Relaxed crystal structures

CoIn8Ga7Sb16 (I-42m), relaxed in r2SCAN+rVV10:
{"group": "I-42m", "cell": {"a": 12.563, "c": 12.639}, "sites": [["Co", "2a", 0, 0, 0], ["In", "16j", 0.0023, 0.2483, 0.2476], ["Ga", "2b", 0, 0, 0.5], ["Ga", "4c", 0, 0.5, 0], ["Ga", "8i", 0.2496, 0.2496, 0.0021], ["Sb", "8i", 0.1207, 0.1207, 0.1094], ["Sb", "8i", 0.1246, 0.1246, 0.6177], ["Sb", "16j", 0.1254, 0.3745, 0.3836]]}

MoIn7Ga8Sb16 (I-42m), relaxed in r2SCAN+rVV10:
{"group": "I-42m", "cell": {"a": 12.471, "c": 12.836}, "sites": [["Mo", "2a", 0, 0, 0], ["In", "2b", 0, 0, 0.5], ["In", "4c", 0, 0.5, 0], ["In", "8i", 0.2411, 0.2411, 0.001], ["Ga", "16j", 0.0003, 0.2501, 0.7454], ["Sb", "8i", 0.1152, 0.1152, 0.1383], ["Sb", "8i", 0.1289, 0.1289, 0.629], ["Sb", "16j", 0.1232, 0.3727, 0.8664]]}

NiIn8Ga7Sb16 (Fmm2), relaxed in r2SCAN+rVV10:
{"group": "Fmm2", "cell": {"a": 17.693, "b": 17.827, "c": 12.602}, "sites": [["Ni", "4a", 0, 0, 0], ["In", "16e", 0.1228, 0.1252, 0.2365], ["In", "16e", 0.1247, 0.122, 0.7444], ["Ga", "4a", 0, 0, 0.4896], ["Ga", "8b", 0.25, 0.25, 0.4904], ["Ga", "8c", 0, 0.2484, 0.4915], ["Ga", "8d", 0.2482, 0, 0.9878], ["Sb", "8c", 0, 0.1225, 0.0958], ["Sb", "8c", 0, 0.1237, 0.6079], ["Sb", "8d", 0.1162, 0, 0.8847], ["Sb", "8d", 0.1251, 0, 0.3711], ["Sb", "16e", 0.1245, 0.2498, 0.3729], ["Sb", "16e", 0.2493, 0.1243, 0.6063]]}

FeIn8Ga7Sb16 (I-42m), relaxed in r2SCAN+rVV10:
{"group": "I-42m", "cell": {"a": 12.593, "c": 12.659}, "sites": [["Fe", "2a", 0, 0, 0], ["In", "16j", 0.0016, 0.2493, 0.2488], ["Ga", "2b", 0, 0, 0.5], ["Ga", "4c", 0, 0.5, 0], ["Ga", "8i", 0.2491, 0.2491, 0.5011], ["Sb", "8i", 0.1237, 0.1237, 0.1121], ["Sb", "8i", 0.1242, 0.1242, 0.6176], ["Sb", "16j", 0.1251, 0.3746, 0.8838]]}

VIn7Ga8Sb16 (I-42m), relaxed in r2SCAN+rVV10:
{"group": "I-42m", "cell": {"a": 12.526, "c": 12.7}, "sites": [["V", "2a", 0, 0, 0], ["In", "2b", 0, 0, 0.5], ["In", "4c", 0, 0.5, 0], ["In", "8i", 0.2465, 0.2465, 0.0008], ["Ga", "16j", 0.0001, 0.2491, 0.25], ["Sb", "8i", 0.118, 0.118, 0.1309], ["Sb", "8i", 0.1265, 0.1265, 0.6326], ["Sb", "16j", 0.1252, 0.3745, 0.8659]]}

TiIn7Ga8Sb16 (I-42m), relaxed in r2SCAN+rVV10:
{"group": "I-42m", "cell": {"a": 12.507, "c": 12.791}, "sites": [["Ti", "2a", 0, 0, 0], ["In", "2b", 0, 0, 0.5], ["In", "4c", 0, 0.5, 0], ["In", "8i", 0.2446, 0.2446, 0.0006], ["Ga", "16j", 0.0003, 0.2503, 0.2527], ["Sb", "8i", 0.1182, 0.1182, 0.1361], ["Sb", "8i", 0.1275, 0.1275, 0.631], ["Sb", "16j", 0.1237, 0.3737, 0.8665]]}

RuIn7Ga8Sb16 (I-42m), relaxed in r2SCAN+rVV10:
{"group": "I-42m", "cell": {"a": 12.458, "c": 12.727}, "sites": [["Ru", "2a", 0, 0, 0], ["In", "2b", 0, 0, 0.5], ["In", "4c", 0, 0.5, 0], ["In", "8i", 0.2424, 0.2424, 0], ["Ga", "16j", 0.0007, 0.2475, 0.2503], ["Sb", "8i", 0.1115, 0.1115, 0.8714], ["Sb", "8i", 0.1285, 0.1285, 0.3695], ["Sb", "16j", 0.1252, 0.3742, 0.135]]}

CuIn7Ga8Sb16 (I-42m), relaxed in r2SCAN+rVV10:
{"group": "I-42m", "cell": {"a": 12.478, "c": 12.634}, "sites": [["Cu", "2a", 0, 0, 0], ["In", "2b", 0, 0, 0.5], ["In", "4c", 0, 0.5, 0], ["In", "8i", 0.2454, 0.2454, 0.0025], ["Ga", "16j", 0.0024, 0.2464, 0.2468], ["Sb", "8i", 0.1125, 0.1125, 0.1236], ["Sb", "8i", 0.1264, 0.1264, 0.6341], ["Sb", "16j", 0.1259, 0.374, 0.8653]]}
